Relaxed point defects in KTlHg2S4 (I222)

Each is one defect in a periodic cell, named by the atoms that it adds and removes. Nearby atoms may have rearranged, and its site needn't be the most stable one. Unless it was free, the lattice is the bulk crystal's, which may come from another functional.

One interstitial Ag atom (AgHg12K6S24Tl6), relaxed in r2SCAN+rVV10 with the lattice free:
49
Lattice="-7.8174 0.0126 8.2327 -7.8351 -0.0291 -8.2506 -11.7355 -10.2332 12.3236" pbc="T T T"
S -9.25 -1.629 -5.622
Tl -7.868 -0.076 -4.141
S -6.364 -1.57 -2.699
S -13.026 -4.959 -1.593
S -10.259 -2.004 -1.56
Hg -11.693 -0.149 -1.5
K -15.341 -6.553 -0.123
K -7.826 -0.119 -0.064
Tl -11.632 -3.493 0.009
S -13.189 -1.986 1.393
S -5.297 -1.929 1.398
S -10.303 -5.1 1.475
Hg -11.802 -0.081 1.618
Hg -3.899 -0.037 1.587
S -9.353 -1.773 2.305
Hg -7.807 -3.526 2.429
S -14.154 -5.337 2.634
Hg -15.617 -3.476 2.551
S -17.045 -8.528 2.962
K -11.691 -3.479 4.056
Tl -8.335 -0.132 4.085
Tl -15.428 -6.842 4.227
S -6.402 -1.47 5.461
S -16.985 -5.346 5.596
S -9.159 -5.283 5.591
Hg -7.694 -3.425 5.628
S -14.195 -8.509 5.703
Hg -15.582 -3.448 5.691
Hg -19.483 -6.873 6.595
Hg -11.642 -6.821 6.599
S -10.288 -1.836 6.603
S -13.101 -4.979 6.746
S -18.113 -8.787 6.762
Tl -11.632 -3.382 8.144
K -7.85 -0.079 8.227
K -15.62 -6.873 8.288
S -10.218 -4.945 9.607
S -21.047 -8.788 9.651
Hg -19.548 -6.963 9.759
Hg -11.807 -6.688 9.833
S -13.213 -8.573 9.9
Hg -15.67 -10.23 10.734
S -17.11 -8.372 10.94
S -14.149 -5.326 10.932
K -11.7 -3.388 12.29
Tl -15.597 -6.879 12.372
S -14.198 -8.398 13.88
S -18.183 -8.796 14.848
Ag -17.539 -8.688 17.134
